Relaxed structures: Fr2HCl

Films of Fr2HCl were cut with (10-10) or (11-20) faces. Each has the bulk's composition, and bare surfaces. Indices refer to the conventional cell of the ordered crystal (R-3m). On the cubic axes of the simpler crystal in which H and Cl aren't told apart, (10-10) is of the type {211} and (11-20) is of the type {110}. The in-plane lattice was held at the bulk's, and all atoms relaxed.

The (10-10) surface of Fr2HCl (R-3m), 8.2 Å film, relaxed in HSE06:
24
Lattice="24.021 0 0 0 4.8613 0 0 0 19.8391" pbc="T T F"
Fr 14.246 0 6.236
Fr 8.307 2.431 6.586
H 15.69 2.431 6.678
Fr 23.293 2.431 7.354
Cl 11.509 2.431 7.565
Cl 20.997 0 7.824
Cl 2.785 2.431 7.942
H 7.593 0 8.166
Fr 18.338 2.431 8.364
H 16.358 0 9.524
Fr 14.402 2.431 9.719
Fr 5.637 2.431 9.811
Fr 10.377 0 10.029
Fr 1.612 0 10.12
H 23.677 2.431 10.315
Fr 21.697 0 11.475
H 8.421 2.431 11.673
Cl 13.228 0 11.897
Cl 19.038 2.431 12.015
Cl 4.505 0 12.274
Fr 16.742 0 12.485
H 0.324 0 13.161
Fr 7.707 0 13.253
Fr 1.768 2.431 13.603

The (10-10) surface of Fr2HCl (R-3m), 8.2 Å film, relaxed in PBEsol:
24
Lattice="23.5247 0 0 0 4.7381 0 0 0 19.8391" pbc="T T F"
Fr 13.898 0 6.34
Fr 8.096 2.369 6.638
H 15.352 2.369 6.801
Fr 22.833 2.369 7.387
Cl 11.253 2.369 7.611
Cl 20.563 0 7.895
Cl 2.738 2.369 7.944
H 7.415 0 8.229
Fr 17.95 2.369 8.427
H 16.003 0 9.536
Fr 14.079 2.369 9.721
Fr 5.523 2.369 9.815
Fr 10.16 0 10.024
Fr 1.604 0 10.118
H 23.205 2.369 10.303
Fr 21.258 0 11.412
H 8.268 2.369 11.61
Cl 12.945 0 11.895
Cl 18.645 2.369 11.944
Cl 4.43 0 12.228
Fr 16.375 0 12.452
H 0.331 0 13.038
Fr 7.587 0 13.201
Fr 1.785 2.369 13.499

The (10-10) surface of Fr2HCl (R-3m), 8.2 Å film, relaxed in r2SCAN:
24
Lattice="23.9645 0 0 0 4.8296 0 0 0 19.8391" pbc="T T F"
Fr 14.142 0 6.275
Fr 8.206 2.415 6.594
H 15.643 2.415 6.688
Fr 23.275 2.415 7.338
Cl 11.451 2.415 7.536
Cl 20.962 0 7.862
Cl 2.808 2.415 7.899
H 7.534 0 8.221
Fr 18.293 2.415 8.384
H 16.284 0 9.525
Fr 14.336 2.415 9.712
Fr 5.623 2.415 9.844
Fr 10.354 0 9.995
Fr 1.64 0 10.127
H 23.657 2.415 10.314
Fr 21.647 0 11.455
H 8.442 2.415 11.618
Cl 13.168 0 11.94
Cl 18.978 2.415 11.977
Cl 4.525 0 12.303
Fr 16.666 0 12.501
H 0.333 0 13.151
Fr 7.77 0 13.245
Fr 1.835 2.415 13.564

The (11-20) surface of Fr2HCl (R-3m), 14.2 Å film, relaxed in HSE06:
24
Lattice="8.4846 -0.0126 0 -2.7735 7.9501 0 0 0 24.8456" pbc="T T F"
Cl 4.242 -0.006 6.319
Fr 1.195 2.006 6.406
Fr 4.516 5.931 6.406
H -1.387 3.975 6.831
H 0 0 8.501
Cl 2.856 3.969 8.648
Fr 5.786 1.956 8.735
Fr -0.075 5.982 8.735
Fr 1.244 1.943 11.175
Fr 4.467 5.995 11.175
Cl 4.242 -0.006 11.317
H -1.387 3.975 11.36
H 0 0 13.485
Cl 2.856 3.969 13.528
Fr 5.853 2.02 13.671
Fr -0.142 5.918 13.671
Fr 1.312 2.007 16.111
Fr 4.399 5.931 16.111
Cl 4.242 -0.006 16.197
H -1.387 3.975 16.345
H 0 0 18.015
Fr 5.903 1.956 18.44
Fr -0.192 5.981 18.44
Cl 2.856 3.969 18.526

The (11-20) surface of Fr2HCl (R-3m), 14.2 Å film, relaxed in PBEsol:
24
Lattice="8.305 0 0 -2.7032 7.7487 0 0 0 24.8456" pbc="T T F"
Cl 4.153 0 6.496
Fr 1.188 1.935 6.552
Fr 4.414 5.814 6.552
H -1.352 3.874 6.929
H 0 0 8.615
Cl 2.801 3.874 8.768
Fr 5.694 1.929 8.854
Fr -0.093 5.82 8.854
Fr 1.204 1.877 11.201
Fr 4.398 5.871 11.201
Cl 4.153 0 11.375
H -1.352 3.874 11.366
H 0 0 13.479
Cl 2.801 3.874 13.47
Fr 5.749 1.997 13.645
Fr -0.148 5.752 13.645
Fr 1.259 1.945 15.991
Fr 4.343 5.803 15.991
Cl 4.153 0 16.077
H -1.352 3.874 16.231
H 0 0 17.916
Fr 5.765 1.94 18.294
Cl 2.801 3.874 18.35
Fr -0.163 5.809 18.294

The (11-20) surface of Fr2HCl (R-3m), 14.2 Å film, relaxed in r2SCAN:
24
Lattice="8.4608 -0.0015 0 -2.7554 7.8983 0 0 0 24.8456" pbc="T T F"
Cl 4.23 -0.001 6.374
Fr 1.202 1.979 6.428
Fr 4.503 5.917 6.428
H -1.378 3.949 6.814
H 0 0 8.557
Cl 2.853 3.948 8.698
Fr 5.791 1.959 8.796
Fr -0.085 5.938 8.796
Fr 1.224 1.911 11.167
Fr 4.481 5.986 11.167
H -1.378 3.949 11.334
Cl 4.23 -0.001 11.351
H 0 0 13.512
Cl 2.853 3.948 13.494
Fr 5.859 2.037 13.678
Fr -0.153 5.86 13.678
Fr 1.292 1.989 16.049
Fr 4.413 5.908 16.049
Cl 4.23 -0.001 16.148
H -1.378 3.949 16.289
H 0 0 18.032
Fr 5.881 1.968 18.418
Fr -0.175 5.929 18.418
Cl 2.853 3.948 18.471
